Relaxed structures: I-42d AgAlTe2(101) on I4/mcm TlInTe2(100)

3 cells of AgAlTe2(101) on 2 of TlInTe2(100), with [11-1] along [001]; the film is strained by −0.3% and −4.3% in the plane and +2.5% along its normal. The learned potential PET-MAD placed the film on the substrate, for up to three pairs of terminations. DFT then relaxed up to 6 Å on each side of the interface, with the rest of the substrate held and the rest of the film rigid, and the same atoms of each slab alone.

The interface (24 Ag, 24 Al, 24 In, 96 Te and 24 Tl atoms), relaxed in r2SCAN+rVV10:
192
Lattice="7.2302 0 0 0 17.0689 0 0 0 61.44" pbc="T T F"
Te 7.223 1.565 6.803
Te 3.606 6.982 6.808
Te 7.223 10.1 6.803
Te 3.606 15.516 6.808
In 1.802 0.013 8.274
In 5.417 0.005 8.272
In 1.802 8.547 8.274
In 5.417 8.539 8.272
Tl 1.807 4.28 8.527
Tl 5.425 4.254 8.524
Tl 1.807 12.815 8.527
Tl 5.425 12.788 8.524
Te 3.612 1.517 9.872
Te 7.227 7.028 9.869
Te 3.612 10.051 9.872
Te 7.227 15.563 9.869
Te 7.229 2.722 11.147
Te 3.615 5.811 11.147
Te 7.229 11.257 11.147
Te 3.615 14.345 11.147
Tl 1.808 0 12.677
Tl 5.423 0 12.677
In 1.808 4.267 12.677
In 5.423 4.267 12.677
Tl 1.808 8.534 12.677
Tl 5.423 8.534 12.677
In 1.808 12.802 12.677
In 5.423 12.802 12.677
Te 3.615 2.728 14.216
Te 0 5.806 14.216
Te 3.615 11.262 14.216
Te 0 14.341 14.216
Te 0 1.539 15.405
Te 3.615 6.995 15.405
Te 0 10.074 15.405
Te 3.615 15.53 15.405
In 1.808 0 16.944
In 5.423 0 16.944
Tl 1.808 4.267 16.944
Tl 5.423 4.267 16.944
In 1.808 8.534 16.944
In 5.423 8.534 16.944
Tl 1.808 12.802 16.944
Tl 5.423 12.802 16.944
Te 3.615 1.539 18.483
Te 0 6.995 18.483
Te 3.615 10.074 18.483
Te 0 15.53 18.483
Te 0 2.728 19.672
Te 3.615 5.806 19.672
Te 0 11.262 19.672
Te 3.615 14.341 19.672
Tl 1.808 0 21.211
Tl 5.423 0 21.211
In 1.808 4.267 21.211
In 5.423 4.267 21.211
Tl 1.808 8.534 21.211
Tl 5.423 8.534 21.211
In 1.808 12.802 21.211
In 5.423 12.802 21.211
Te 3.615 2.728 22.75
Te 0 5.806 22.75
Te 3.615 11.262 22.75
Te 0 14.341 22.75
Te 0 1.539 23.939
Te 3.615 6.995 23.939
Te 0 10.074 23.939
Te 3.615 15.53 23.939
In 1.808 0 25.478
In 5.423 0 25.478
Tl 1.808 4.267 25.478
Tl 5.423 4.267 25.478
In 1.808 8.534 25.478
In 5.423 8.534 25.478
Tl 1.808 12.802 25.478
Tl 5.423 12.802 25.478
Te 3.618 1.528 27.027
Te 0.007 6.982 26.98
Te 3.617 10.08 27.001
Te 7.223 15.551 27.043
Te 3.76 5.784 28.149
Te 0.135 2.65 28.258
Te 7.198 11.314 28.313
Te 3.479 14.339 28.351
Tl 1.843 8.514 29.474
Tl 5.35 0.018 29.623
In 1.97 4.262 29.734
In 5.568 4.267 29.746
Tl 5.471 8.549 29.68
In 5.246 12.706 29.821
In 1.713 12.848 30.007
Tl 1.774 0.178 30.141
Te 0.182 5.918 31.073
Te 3.503 10.93 31.154
Te 6.954 14.43 31.277
Te 3.78 2.853 31.381
Te 0.109 1.58 32.971
Te 4.899 7.492 33.073
Te 3.158 14.153 33.203
Ag 0.589 4.211 33.272
Ag 5.047 10.144 33.46
Ag 5.347 15.816 33.686
Ag 5.163 3.115 33.963
Ag 0.544 14.4 34.001
Ag 2.861 8.524 34.556
Te 3.733 0.824 34.908
Te 1.236 6.295 34.93
Te 6.243 12.103 34.86
Al 1.191 1.216 35.319
Al 3.773 12.892 35.348
Al 5.974 6.983 35.387
Te 7.22 16.076 36.143
Te 4.837 4.741 36.156
Te 2.531 10.645 36.165
Al 0.036 10.867 36.913
Al 4.761 16.615 36.907
Al 2.369 5.103 36.951
Te 1.188 2.83 37.425
Te 6.074 8.614 37.448
Te 3.658 14.348 37.516
Ag 5.9 3.468 38.364
Ag 3.49 9.158 38.364
Ag 1.079 14.847 38.364
Te 4.779 1.03 39.033
Te 2.369 6.719 39.033
Te 7.189 12.409 39.033
Ag 2.227 1.748 39.786
Ag 7.047 7.437 39.786
Ag 4.637 13.127 39.786
Te 5.838 5.085 40.6
Te 3.428 10.775 40.6
Te 1.018 16.464 40.6
Al 3.397 5.688 41.202
Al 0.987 11.377 41.202
Al 5.807 17.067 41.202
Te 2.167 3.498 41.915
Te 6.987 9.187 41.915
Te 4.577 14.877 41.915
Al 6.961 3.942 42.662
Al 4.551 9.632 42.662
Al 2.141 15.321 42.662
Te 5.827 1.662 43.223
Te 3.417 7.352 43.223
Te 1.007 13.041 43.223
Ag 3.282 2.232 44.111
Ag 0.871 7.922 44.111
Ag 5.692 13.611 44.111
Te 6.981 5.483 44.779
Te 4.571 11.173 44.779
Te 2.161 16.862 44.779
Ag 6.839 0.511 45.533
Ag 4.429 6.201 45.533
Ag 2.019 11.891 45.533
Te 3.22 3.849 46.347
Te 0.81 9.539 46.347
Te 5.63 15.228 46.347
Al 0.779 4.452 46.949
Al 5.599 10.141 46.949
Al 3.189 15.831 46.949
Te 6.779 2.261 47.661
Te 4.369 7.951 47.661
Te 1.959 13.641 47.661
Al 4.343 2.706 48.408
Al 1.933 8.396 48.408
Al 6.753 14.085 48.408
Te 3.209 0.426 48.969
Te 0.799 6.116 48.969
Te 5.619 11.805 48.969
Ag 0.624 0.878 49.84
Ag 5.444 6.567 49.84
Ag 3.034 12.257 49.84
Te 4.239 4.192 50.552
Te 1.828 9.882 50.552
Te 6.649 15.572 50.552
Ag 1.744 5.191 51.414
Ag 6.564 10.88 51.414
Ag 4.154 16.57 51.414
Te 0.555 2.703 51.915
Te 5.375 8.392 51.915
Te 2.965 14.082 51.915
Al 5.309 3.145 52.724
Al 2.899 8.835 52.724
Al 0.489 14.524 52.724
Al 1.78 0.961 53.335
Al 6.6 6.651 53.335
Al 4.19 12.341 53.335
Te 4.296 0.953 53.747
Te 1.885 6.643 53.747
Te 6.705 12.332 53.747
Te 5.317 4.892 54.627
Te 2.907 10.581 54.627
Te 0.497 16.271 54.627

The strained slab of I-42d AgAlTe2(101) alone (24 Ag, 24 Al and 48 Te atoms), relaxed in r2SCAN+rVV10:
96
Lattice="7.2302 0 0 0 17.0689 0 0 0 35.84" pbc="T T F"
Te 0.35 1.772 7.064
Te 5.17 7.462 7.064
Te 2.76 13.152 7.065
Ag 0.928 4.195 7.863
Ag 5.748 9.884 7.863
Ag 3.338 15.574 7.862
Ag 5.597 2.909 8.524
Ag 3.187 8.599 8.524
Ag 0.776 14.289 8.524
Te 3.763 0.804 9.067
Te 1.353 6.494 9.067
Te 6.173 12.183 9.067
Al 1.209 1.325 9.463
Al 6.029 7.014 9.463
Al 3.619 12.704 9.463
Te 4.885 4.794 10.333
Te 2.475 10.483 10.333
Te 0.065 16.173 10.333
Al 2.401 5.166 11.063
Al 7.221 10.856 11.063
Al 4.811 16.545 11.062
Te 1.244 2.896 11.595
Te 6.064 8.585 11.595
Te 3.654 14.275 11.595
Ag 5.914 3.458 12.513
Ag 3.504 9.147 12.513
Ag 1.094 14.837 12.513
Te 4.794 1.019 13.182
Te 2.384 6.708 13.182
Te 7.204 12.398 13.182
Ag 2.241 1.737 13.935
Ag 7.062 7.426 13.935
Ag 4.651 13.116 13.935
Te 5.853 5.074 14.749
Te 3.443 10.764 14.749
Te 1.033 16.453 14.749
Al 3.412 5.677 15.351
Al 1.002 11.367 15.351
Al 5.822 17.056 15.351
Te 2.182 3.487 16.063
Te 7.002 9.176 16.063
Te 4.592 14.866 16.063
Al 6.976 3.931 16.81
Al 4.566 9.621 16.81
Al 2.156 15.31 16.81
Te 5.841 1.651 17.371
Te 3.431 7.341 17.371
Te 1.021 13.031 17.371
Ag 3.296 2.221 18.259
Ag 0.886 7.911 18.259
Ag 5.706 13.601 18.259
Te 6.996 5.472 18.928
Te 4.586 11.162 18.928
Te 2.176 16.852 18.928
Ag 6.854 0.501 19.681
Ag 4.444 6.19 19.681
Ag 2.033 11.88 19.681
Te 3.235 3.838 20.495
Te 0.825 9.528 20.495
Te 5.645 15.217 20.495
Al 0.794 4.441 21.097
Al 5.614 10.13 21.097
Al 3.204 15.82 21.097
Te 6.794 2.251 21.81
Te 4.384 7.94 21.81
Te 1.974 13.63 21.81
Al 4.358 2.695 22.557
Al 1.948 8.385 22.557
Al 6.768 14.074 22.557
Te 3.223 0.415 23.118
Te 0.813 6.105 23.118
Te 5.633 11.795 23.118
Ag 0.638 0.867 23.988
Ag 5.459 6.557 23.988
Ag 3.049 12.246 23.988
Te 4.253 4.182 24.701
Te 1.843 9.871 24.701
Te 6.663 15.561 24.701
Ag 1.758 5.18 25.562
Ag 6.578 10.87 25.562
Ag 4.168 16.559 25.562
Te 0.57 2.692 26.064
Te 5.39 8.382 26.064
Te 2.98 14.071 26.064
Al 5.323 3.134 26.873
Al 2.913 8.824 26.873
Al 0.503 14.513 26.873
Al 1.795 0.951 27.484
Al 6.615 6.64 27.484
Al 4.205 12.33 27.484
Te 4.31 0.942 27.895
Te 1.9 6.632 27.895
Te 6.72 12.321 27.895
Te 5.332 4.881 28.775
Te 2.922 10.571 28.775
Te 0.512 16.26 28.775

The interface (24 Ag, 24 Al, 24 In, 96 Te and 24 Tl atoms), relaxed in r2SCAN+rVV10:
192
Lattice="7.2302 0 0 0 17.0689 0 0 0 61.44" pbc="T T F"
Te 7.223 1.565 6.771
Te 3.606 6.982 6.775
Te 7.223 10.1 6.771
Te 3.606 15.516 6.775
In 1.802 0.013 8.241
In 5.417 0.005 8.24
In 1.802 8.547 8.241
In 5.417 8.539 8.24
Tl 1.807 4.28 8.495
Tl 5.425 4.254 8.492
Tl 1.807 12.815 8.495
Tl 5.425 12.788 8.492
Te 3.612 1.517 9.84
Te 7.227 7.028 9.836
Te 3.612 10.051 9.84
Te 7.227 15.563 9.836
Te 7.229 2.722 11.115
Te 3.615 5.811 11.115
Te 7.229 11.257 11.115
Te 3.615 14.345 11.115
Tl 1.808 0 12.645
Tl 5.423 0 12.645
In 1.808 4.267 12.645
In 5.423 4.267 12.645
Tl 1.808 8.534 12.645
Tl 5.423 8.534 12.645
In 1.808 12.802 12.645
In 5.423 12.802 12.645
Te 3.615 2.728 14.184
Te 0 5.806 14.184
Te 3.615 11.262 14.184
Te 0 14.341 14.184
Te 0 1.539 15.373
Te 3.615 6.995 15.373
Te 0 10.074 15.373
Te 3.615 15.53 15.373
In 1.808 0 16.912
In 5.423 0 16.912
Tl 1.808 4.267 16.912
Tl 5.423 4.267 16.912
In 1.808 8.534 16.912
In 5.423 8.534 16.912
Tl 1.808 12.802 16.912
Tl 5.423 12.802 16.912
Te 3.615 1.539 18.451
Te 0 6.995 18.451
Te 3.615 10.074 18.451
Te 0 15.53 18.451
Te 0 2.728 19.64
Te 3.615 5.806 19.64
Te 0 11.262 19.64
Te 3.615 14.341 19.64
Tl 1.808 0 21.179
Tl 5.423 0 21.179
In 1.808 4.267 21.179
In 5.423 4.267 21.179
Tl 1.808 8.534 21.179
Tl 5.423 8.534 21.179
In 1.808 12.802 21.179
In 5.423 12.802 21.179
Te 3.615 2.728 22.718
Te 0 5.806 22.718
Te 3.615 11.262 22.718
Te 0 14.341 22.718
Te 0 1.539 23.907
Te 3.615 6.995 23.907
Te 0 10.074 23.907
Te 3.615 15.53 23.907
In 1.808 0 25.446
In 5.423 0 25.446
Tl 1.808 4.267 25.446
Tl 5.423 4.267 25.446
In 1.808 8.534 25.446
In 5.423 8.534 25.446
Tl 1.808 12.802 25.446
Tl 5.423 12.802 25.446
Te 7.217 15.506 26.921
Te 3.591 1.573 26.958
Te 0 7.024 27.027
Te 3.634 10.074 26.979
Te 3.642 14.367 27.975
Te 0.306 11.241 28.236
Te 3.538 5.657 28.61
Te 6.779 2.83 28.69
Tl 1.53 0.048 29.405
In 5.71 13.072 29.393
Tl 5.498 8.785 29.509
Tl 5.159 17.021 29.688
In 1.975 12.992 29.822
In 1.539 4.265 29.971
Tl 2.06 8.846 30.345
In 5.047 4.31 30.638
Te 0.094 14.567 31.091
Te 7.16 6.29 31.218
Te 4.093 11.626 31.168
Te 3.122 2.221 31.345
Te 0.676 10.91 32.747
Te 5.854 0.164 32.963
Te 3.52 5.829 33.018
Al 5.516 11.563 33.546
Al 3.427 0.666 33.673
Al 0.961 5.852 33.651
Te 2.201 15.423 33.922
Te 6.894 3.627 34.046
Te 4.288 9.354 34.093
Al 6.967 15.716 34.769
Al 4.568 4.392 34.944
Al 1.887 9.951 34.874
Te 5.665 13.47 35.328
Te 0.712 7.68 35.495
Te 3.217 2.268 35.658
Ag 3.079 14.053 36.243
Ag 0.537 2.539 36.416
Ag 5.388 8.329 36.355
Te 6.776 0.061 36.99
Te 1.949 11.569 36.975
Te 4.367 5.887 37.073
Ag 6.587 12.29 37.703
Ag 4.256 0.853 37.786
Ag 1.775 6.569 37.764
Te 0.608 4.208 38.58
Te 5.428 9.897 38.58
Te 3.018 15.587 38.58
Al 5.397 4.811 39.182
Al 2.987 10.5 39.182
Al 0.577 16.19 39.182
Te 4.167 2.62 39.895
Te 1.757 8.31 39.895
Te 6.577 14 39.895
Al 1.731 3.065 40.642
Al 6.551 8.754 40.642
Al 4.141 14.444 40.642
Te 0.596 0.785 41.203
Te 5.417 6.475 41.203
Te 3.007 12.164 41.203
Ag 5.282 1.355 42.091
Ag 2.871 7.045 42.091
Ag 0.461 12.734 42.091
Te 1.751 4.606 42.76
Te 6.571 10.296 42.76
Te 4.161 15.985 42.76
Ag 6.429 5.324 43.513
Ag 4.019 11.014 43.513
Ag 1.609 16.703 43.513
Te 5.22 2.972 44.327
Te 2.81 8.661 44.327
Te 0.4 14.351 44.327
Al 2.779 3.574 44.929
Al 0.369 9.264 44.929
Al 5.189 14.954 44.929
Te 1.549 1.384 45.642
Te 6.369 7.074 45.642
Te 3.959 12.764 45.642
Al 6.343 1.829 46.389
Al 3.933 7.518 46.389
Al 1.523 13.208 46.389
Te 2.799 5.239 46.949
Te 0.389 10.928 46.949
Te 5.209 16.618 46.949
Ag 2.664 0.119 47.837
Ag 0.253 5.808 47.837
Ag 5.074 11.498 47.837
Te 6.363 3.37 48.506
Te 3.953 9.059 48.506
Te 1.543 14.749 48.506
Ag 3.811 4.088 49.259
Ag 1.401 9.777 49.259
Ag 6.221 15.467 49.259
Te 2.616 1.734 50.1
Te 0.206 7.423 50.1
Te 5.026 13.113 50.1
Al 0.164 2.322 50.66
Al 4.984 8.011 50.66
Al 2.574 13.701 50.66
Te 6.135 0.124 51.395
Te 3.725 5.814 51.395
Te 1.315 11.503 51.395
Al 3.71 0.653 52.238
Al 1.3 6.343 52.238
Al 6.121 12.033 52.238
Te 7.167 4.084 52.592
Te 4.757 9.774 52.592
Te 2.347 15.463 52.592
Ag 4.425 3.875 53.215
Ag 2.015 9.565 53.215
Ag 6.835 15.254 53.215
Ag 1.824 2.759 53.83
Ag 6.644 8.448 53.83
Ag 4.234 14.138 53.83
Te 4.009 1.589 54.635
Te 1.599 7.279 54.635
Te 6.419 12.968 54.635

The strained slab of I-42d AgAlTe2(101) alone (24 Ag, 24 Al and 48 Te atoms), relaxed in r2SCAN+rVV10:
96
Lattice="7.2302 0 0 0 17.0689 0 0 0 35.84" pbc="T T F"
Te 3.308 5.612 7.043
Te 0.899 11.302 7.043
Te 5.72 16.991 7.042
Te 6.827 3.756 8.05
Te 4.416 9.446 8.049
Te 2.007 15.136 8.05
Al 3.539 0.102 8.297
Al 1.128 5.792 8.297
Al 5.949 11.482 8.297
Al 4.468 4.364 8.985
Al 2.056 10.053 8.986
Al 6.878 15.744 8.985
Te 3.142 2.177 9.735
Te 0.732 7.865 9.735
Te 5.553 13.556 9.735
Ag 0.483 2.688 10.457
Ag 5.303 8.377 10.457
Ag 2.894 14.067 10.457
Te 6.795 0.169 11.164
Te 4.385 5.859 11.163
Te 1.975 11.549 11.163
Ag 4.237 0.876 11.928
Ag 1.828 6.565 11.928
Ag 6.648 12.255 11.929
Te 0.585 4.229 12.743
Te 5.405 9.918 12.743
Te 2.995 15.608 12.743
Al 5.374 4.831 13.345
Al 2.964 10.521 13.345
Al 0.554 16.211 13.345
Te 4.144 2.641 14.058
Te 1.734 8.331 14.058
Te 6.554 14.02 14.058
Al 1.708 3.086 14.805
Al 6.528 8.775 14.805
Al 4.118 14.465 14.805
Te 0.573 0.806 15.366
Te 5.393 6.496 15.366
Te 2.983 12.185 15.366
Ag 5.258 1.376 16.254
Ag 2.848 7.065 16.254
Ag 0.438 12.755 16.254
Te 1.728 4.627 16.922
Te 6.548 10.316 16.922
Te 4.138 16.006 16.922
Ag 6.406 5.345 17.675
Ag 3.996 11.034 17.675
Ag 1.585 16.724 17.675
Te 5.197 2.993 18.489
Te 2.787 8.682 18.489
Te 0.377 14.372 18.489
Al 2.756 3.595 19.091
Al 0.346 9.285 19.091
Al 5.166 14.975 19.091
Te 1.526 1.405 19.804
Te 6.346 7.095 19.804
Te 3.936 12.784 19.804
Al 6.32 1.849 20.551
Al 3.91 7.539 20.551
Al 1.5 13.229 20.551
Te 2.775 5.259 21.112
Te 0.365 10.949 21.112
Te 5.186 16.639 21.112
Ag 2.64 0.14 22
Ag 0.23 5.829 22
Ag 5.05 11.519 22
Te 6.34 3.391 22.669
Te 3.93 9.08 22.669
Te 1.52 14.77 22.669
Ag 3.788 4.109 23.422
Ag 1.377 9.798 23.422
Ag 6.198 15.488 23.422
Te 2.593 1.754 24.262
Te 0.182 7.444 24.262
Te 5.003 13.134 24.262
Al 0.141 2.343 24.823
Al 4.961 8.032 24.823
Al 2.551 13.722 24.823
Te 6.112 0.145 25.558
Te 3.702 5.834 25.558
Te 1.292 11.524 25.558
Al 3.687 0.674 26.401
Al 1.277 6.364 26.401
Al 6.097 12.053 26.401
Te 7.144 4.105 26.755
Te 4.734 9.794 26.755
Te 2.324 15.484 26.755
Ag 4.402 3.896 27.378
Ag 1.992 9.585 27.378
Ag 6.812 15.275 27.378
Ag 1.801 2.779 27.993
Ag 6.621 8.469 27.993
Ag 4.211 14.159 27.993
Te 3.986 1.61 28.798
Te 1.576 7.3 28.798
Te 6.396 12.989 28.798
